Relaxed surfaces of AlSPO7NH3 (P3)

Miller indices refer to the conventional cell with roughly a = 4.8 Å, c = 7.1 Å. A slab's termination, or an adsorbate's site, needn't be the most stable one. Unless it was free, the lattice is the bulk crystal's, which may come from another functional.

A (01-11) slab (3 Al, 9 H, 3 N, 21 O, 3 P and 3 S atoms), relaxed in r2SCAN+rVV10 with the first 16 atoms held:
42
Lattice="4.799 0 0 -2.3995 8.2705 0 0 0 24.699" pbc="T T F"
O 2.896 2.342 10.553
O 1.864 8.044 10.553
P 0 0.172 11.894
O 1.446 0.565 11.916
O 0 5.443 12.036
O 0.892 3.223 12.068
Al 2.399 2.056 12.402
H -1.581 6.337 12.508
H 1.533 6.379 12.579
O 3.889 1.032 12.718
O 3.411 3.655 12.811
S 0 4.163 12.78
N 2.399 6.907 12.787
H 2.447 7.091 13.805
O 1.864 1.862 14.146
O 0.496 4.431 14.146
O -0.497 6.598 6.369
P -0.015 6.734 7.732
O 1.446 7.102 7.993
H 0.8 4.506 8.096
H -0.869 4.553 8.264
O 3.379 1.316 8.443
O 2.411 3.518 8.511
N 0.01 5.059 8.451
Al 4.772 0.088 8.838
O -0.904 7.421 8.781
O 1.047 1.653 9.119
S 2.43 2.213 9.14
H 0.125 5.107 9.464
P 2.303 2.183 15.537
O 3.734 2.611 15.744
O 2.286 7.312 15.696
Al -0.009 4.122 15.837
O 3.231 5.107 15.907
H 1.42 0.041 16.043
H 3.115 0.001 15.984
N 2.29 0.557 16.296
O 1.318 2.962 16.373
O 0.937 5.531 16.58
S 2.331 6.108 16.579
H 2.326 0.604 17.314
O 2.766 6.426 17.904

A (01-11) slab (3 Al, 9 H, 3 N, 21 O, 3 P and 3 S atoms), relaxed in r2SCAN+rVV10 with the first 14 atoms held:
42
Lattice="4.799 0 0 -2.3995 8.2705 0 0 0 23.3584" pbc="T T F"
P 0 0.172 10.553
O 1.446 0.565 10.574
O 0.892 3.223 10.727
O 0 5.443 10.695
Al 2.399 2.056 11.061
H -1.581 6.337 11.167
H 1.533 6.379 11.238
O 3.889 1.032 11.377
S 0 4.163 11.438
N 2.399 6.907 11.446
O 3.411 3.655 11.47
H 2.447 7.091 12.464
O 1.864 1.862 12.805
O 0.496 4.431 12.805
P -0.033 6.756 6.272
O 1.441 7.202 6.553
O 3.38 1.386 7.157
H 0.873 4.596 7.168
O 2.435 3.585 7.288
H -0.796 4.62 7.294
O -0.911 7.533 7.318
N 0.059 5.184 7.379
Al 4.754 0.129 7.496
O 1.044 1.716 7.838
S 2.428 2.261 7.875
H 0.138 5.493 8.35
O 1.889 8.012 9.214
O 2.893 2.343 9.294
P 2.202 2.252 14.19
O -1.555 5.444 14.208
O 3.738 2.611 14.344
O 2.277 7.634 14.401
Al -0.01 4.408 14.573
H 2.985 0.146 14.824
H 1.275 0.21 14.86
O 1.361 3.204 14.927
N 2.166 0.733 15.089
S 2.409 6.322 15.109
O 1.002 5.785 15.169
O -0.957 3.3 15.699
H 2.202 0.892 16.097
O -1.815 6.458 16.412

A (11-20) slab (5 Al, 15 H, 5 N, 35 O, 5 P and 5 S atoms), relaxed in r2SCAN+rVV10 with the first 22 atoms held:
70
Lattice="7.1504 0 0 0 8.3121 0 0 0 26.3513" pbc="T T F"
O 1.139 2.701 11.243
O 1.139 0.298 11.639
H 3.61 6.399 11.565
O 1.139 5.313 11.759
O 6.068 3.915 12.237
O 6.068 7.143 12.193
H 3.61 2.326 12.281
O 6.068 1.411 12.611
Al 7.112 0 13.147
N 3.963 2.771 13.147
P 5.739 2.771 13.147
S 1.594 5.541 13.147
O 3.074 5.541 13.147
H 3.61 3.743 13.194
O 1.139 6.857 13.643
H 3.61 2.243 13.965
O 1.139 4.454 14.038
O 1.139 1.157 14.158
O 6.068 2.987 14.592
O 6.068 8.071 14.636
H 3.61 6.482 14.68
O 6.068 5.567 15.01
O 1.707 5.061 6.948
O 6.106 3.858 7.127
H 3.803 1.985 7.391
O 6.365 1.357 7.678
P 5.947 2.794 8.101
H 3.661 3.457 8.1
O 0.525 6.874 8.07
N 4.115 2.543 8.184
S 1.576 5.739 8.191
Al 7.14 0.118 8.627
O 2.814 6.41 8.616
H 3.814 2.092 9.056
O 1.128 4.805 9.274
O 1.308 1.087 9.383
O 6.246 2.995 9.583
H 3.436 6.71 9.897
O 5.964 8.091 9.858
O 5.948 5.576 10.22
Al 7.104 4.223 10.664
S 1.66 1.403 10.81
P 5.64 6.926 10.777
N 3.923 7.016 10.818
O 3.128 1.424 10.861
H 3.632 7.982 11.024
O 3.159 1.401 15.442
S 1.69 1.427 15.49
P 5.673 6.92 15.513
N 3.948 6.964 15.512
H 3.634 7.946 15.476
Al 7.122 4.151 15.614
O 1.238 2.712 16.017
O 1.3 0.314 16.416
H 3.54 6.504 16.404
O 1.055 5.413 16.553
O 5.952 7.228 16.974
O 6.222 3.635 17.13
H 3.964 2.111 17.169
O 3.098 5.939 17.711
Al 0.111 8.148 17.659
S 1.682 5.614 17.913
N 4.205 2.441 18.111
O 6.587 1.342 18.177
H 3.7 3.317 18.286
P 6.012 2.777 18.358
O 1.021 6.891 18.491
H 3.879 1.769 18.804
O 1.483 4.505 18.789
O 6.053 3.311 19.707

A (3-2-11) slab (7 Al, 21 H, 7 N, 49 O, 7 P and 7 S atoms), relaxed in r2SCAN+rVV10 with the first 42 atoms held:
98
Lattice="8.6115 0 0 -1.9257 10.794 0 0 0 26.4712" pbc="T T F"
O 5.417 5.564 11.183
O 4.104 3.402 11.286
N 6.658 3.344 11.496
S 5.362 10.547 11.499
H 6.495 2.332 11.646
O 1.452 3.323 11.563
Al 5.38 7.335 11.66
O 6.059 0.514 11.817
O 2.534 0.636 11.84
P 5.183 4.257 11.877
H 0.987 7.178 12.042
O 8.439 0.495 12.056
H 7.433 3.655 12.108
O 5.243 9.211 12.12
O -0.52 9.242 12.717
O 6.779 7.079 12.821
S 1.351 3.43 13.033
N 0.721 7.021 13.03
O 4.126 7.001 13.097
Al 1.369 0.219 13.195
H 0.558 6.01 13.18
O 0.122 4.192 13.351
O 5.209 4.313 13.374
P -0.754 7.935 13.411
H 5.587 0.061 13.576
O 2.502 4.172 13.59
H 1.496 7.332 13.642
O 1.232 2.095 13.655
O 4.08 2.125 14.251
O 0.842 10.757 14.355
S 4.025 7.108 14.568
O -1.811 10.678 14.631
N 3.395 10.699 14.565
Al 4.043 3.897 14.729
H 3.232 9.687 14.714
P 3.846 0.818 14.946
O 2.796 7.869 14.885
O -0.729 7.991 14.908
H -0.35 3.739 15.11
O 5.176 7.85 15.124
H 6.096 0.216 15.176
O 3.906 5.772 15.189
O 0.197 3.338 6.806
H -0.145 7.035 7.533
O 5.527 6.832 7.99
O 6.718 9.103 8.053
S 0.203 3.023 8.19
O 0.209 1.477 8.344
O 2.645 6.999 8.44
N -0.53 6.893 8.465
H -0.691 5.884 8.569
P 6.457 7.699 8.695
O 1.467 3.531 8.836
Al -1.751 10.626 8.875
O 7.685 3.528 8.964
H 0.179 7.182 9.166
H 2.559 10.214 9.242
O 3.078 1.788 9.673
O -0.226 10.437 9.684
S 2.689 6.841 9.86
O 5.47 10.501 10.012
Al 2.638 3.56 10.223
O 6.462 7.839 10.212
N 2.196 10.23 10.196
O 2.732 5.394 10.276
P 2.732 0.511 10.372
H 1.92 9.246 10.429
H 6.978 3.46 10.509
O 1.449 7.451 10.467
O 3.825 7.557 10.511
H 2.954 10.557 10.831
O 5.449 3.717 15.875
S 8.419 0.02 16.066
O 2.771 3.454 16.109
N -0.625 3.652 16.098
O 6.629 5.908 16.159
Al 6.77 7.653 16.244
O 7.215 0.804 16.255
H 7.814 2.661 16.288
O 3.848 0.769 16.451
O 0.933 0.762 16.703
H 0.163 3.951 16.719
P 6.479 4.47 16.704
O 6.343 9.481 16.67
H 2.037 7.639 17.236
Al 2.484 0.716 17.57
S 2.628 3.74 17.593
O -0.742 7.772 17.649
O 1.347 4.423 17.791
O 6.588 4.279 18.143
O 2.5 2.328 18.244
O 3.736 4.435 18.154
H 1.461 6.445 18.224
N 1.695 7.455 18.183
O 0.62 9.865 18.151
P 0.201 8.445 18.629
H 2.45 7.615 18.849
O 0.031 8.275 20.058
